Relaxed structures from a DFT study of B on Si's site next to C on Si's site in Si3N4 (P63/m)

They can include metastable forms, forms that only their symmetry keeps from distorting, and reference structures, such as a clean host or a free molecule. Many lattices were held, and may come from another functional. Learned potentials proposed many of the starting structures, and made any amorphous part.

A supercell with the defect (1 B, 1 C, 96 N and 70 Si atoms, net moment 1 μB), relaxed in HSE06:
168
Lattice="0 -13.173 0 11.4082 -6.5865 0 -3.8027 6.5865 11.6245" pbc="T T T"
Si 11.16 -17.025 0.728
N 8.643 -15.331 0.734
Si 5.442 -14.685 0.732
Si 10.03 -14.273 0.735
N 5.231 -12.967 0.727
N 8.983 -11.189 0.741
N 1.348 -11.108 0.725
Si 7.398 -10.495 0.726
N 4.827 -8.791 0.72
N 7.62 -8.783 0.706
N -0.006 -8.736 0.731
Si 1.594 -8.076 0.718
Si 9.231 -8.128 0.687
Si 6.233 -7.755 0.71
N 1.387 -6.353 0.712
N 9.034 -6.391 0.718
N 5.198 -4.714 0.72
Si 3.635 -3.978 0.72
N 3.9 -2.276 0.737
N 0.963 -1.967 0.66
C 1.74 -0.875 0.699
N 2.123 -13.44 1.942
Si 2.167 -11.651 2.125
N 0.009 -4.363 2.149
Si 0.197 -2.652 2.129
N 10.378 -17.565 2.178
Si 7.844 -15.849 2.194
N 6.271 -15.121 2.191
N 10.001 -13.359 2.215
Si 5.188 -12.02 2.173
Si 9.82 -11.633 2.191
N 3.776 -11.015 2.17
N 6.584 -10.994 2.184
Si 4.004 -9.28 2.174
N 10.027 -8.553 2.169
N 2.432 -8.541 2.173
N 6.209 -6.816 2.177
Si 1.375 -5.424 2.168
Si 8.993 -5.441 2.171
Si 6.034 -5.092 2.175
N 2.789 -4.421 2.165
N 7.617 -4.393 2.178
N 3.793 -2.178 3.496
Si 2.362 -1.184 3.494
Si 5.403 -14.685 3.621
N 5.193 -12.964 3.628
N 1.365 -11.226 3.6
Si -0.217 -10.494 3.631
Si 7.397 -10.504 3.64
N 0.007 -8.78 3.647
N 4.815 -8.783 3.63
N 7.606 -8.79 3.633
Si 1.595 -8.099 3.63
Si 9.193 -8.107 3.623
Si 6.221 -7.758 3.63
N 1.403 -6.373 3.625
N 9.023 -6.38 3.631
N 5.184 -4.615 3.622
Si 3.597 -3.914 3.604
N 0.997 -2.205 3.596
N 8.636 -15.35 3.661
Si 10.033 -14.322 3.669
N 8.985 -11.206 3.655
N 2.38 -0.228 4.976
Si 5.179 -12.017 5.088
Si 2.207 -11.67 5.051
N 3.794 -10.983 5.081
N 6.588 -11.005 5.094
Si 4.006 -9.266 5.09
N 2.422 -8.554 5.089
N -1.409 -6.805 5.145
N 6.189 -6.8 5.08
Si 1.382 -5.428 5.08
Si 8.987 -5.429 5.086
Si -1.595 -5.08 5.113
Si 6.013 -5.07 5.083
N -0.005 -4.399 5.082
N 2.785 -4.398 5.065
N 7.604 -4.391 5.09
Si 0.198 -2.685 5.065
Si 7.817 -2.672 5.115
N -1.38 -1.97 5.079
N 6.222 -1.968 5.082
N -1.017 2.181 5.088
N 5.206 -12.966 6.541
N 1.375 -11.222 6.513
Si -0.208 -10.501 6.545
N 4.811 -8.761 6.544
N 7.606 -8.784 6.539
Si 1.59 -8.103 6.548
Si 9.196 -8.1 6.538
Si 6.22 -7.744 6.541
N 1.414 -6.376 6.538
N 9.02 -6.374 6.541
N 5.173 -4.62 6.533
Si 3.592 -3.912 6.526
N 1.012 -2.18 6.512
N 3.798 -2.194 6.488
Si 5.392 -1.519 6.541
Si 2.415 -1.158 6.473
N 8.612 -15.354 6.588
N 8.978 -11.225 6.572
Si 7.397 -10.503 6.55
N 0 -8.782 6.588
Si -1.394 -7.752 6.619
N 2.392 -0.216 7.947
Si 5.186 -12.022 8.001
N 3.805 -10.976 7.995
N 6.586 -10.991 8.003
Si 4.012 -9.256 8.007
N 2.412 -8.56 8.01
N 6.191 -6.789 7.989
Si 1.379 -5.427 7.993
Si -1.6 -5.097 8.034
Si 6.01 -5.064 7.993
N -0.012 -4.399 7.991
N 2.785 -4.408 7.986
N 7.598 -4.397 7.993
Si 0.205 -2.678 7.977
N -1.373 -1.951 7.994
N 6.22 -1.974 7.987
Si -2.425 1.166 7.998
Si 2.214 1.514 7.973
N -1.013 2.187 8.004
N -1.443 -6.83 8.117
Si 7.799 -2.683 8.057
N 1.395 -6.376 9.45
N 5.187 -4.602 9.447
Si 3.601 -3.908 9.441
N 1.026 -2.196 9.43
N 3.822 -2.196 9.431
Si 2.435 -1.17 9.411
N 1.384 1.974 9.432
Si 7.389 -10.48 9.455
N 7.612 -8.764 9.453
N 4.835 -8.746 9.453
Si 1.576 -8.1 9.466
Si 6.235 -7.708 9.461
N -2.439 -4.631 9.478
Si -2.208 -1.486 9.451
Si 5.434 -1.537 9.467
N -2.416 0.239 9.461
N 5.227 0.199 9.45
Si -0.208 2.672 9.467
N -0.034 -8.764 9.586
Si -1.506 -7.807 9.602
N -2.882 4.367 9.557
B 7.744 -2.652 10.834
Si 5.192 -12.021 10.897
N 3.811 -10.978 10.898
N 6.573 -10.969 10.903
Si 4.033 -9.26 10.904
N 2.455 -8.539 10.894
N 6.227 -6.725 10.905
Si 1.388 -5.433 10.903
Si -1.629 -5.055 10.946
Si 6.067 -4.968 10.909
N -0.021 -4.423 10.901
N 2.782 -4.407 10.894
N 7.633 -4.221 10.936
Si 0.208 -2.689 10.886
N -1.364 -1.953 10.895
N 6.304 -2.011 10.891
N 2.405 -0.227 10.868
Si -2.46 1.239 10.902
Si 2.228 1.496 10.882
N -0.99 2.151 10.906
N -1.666 -6.839 11.124
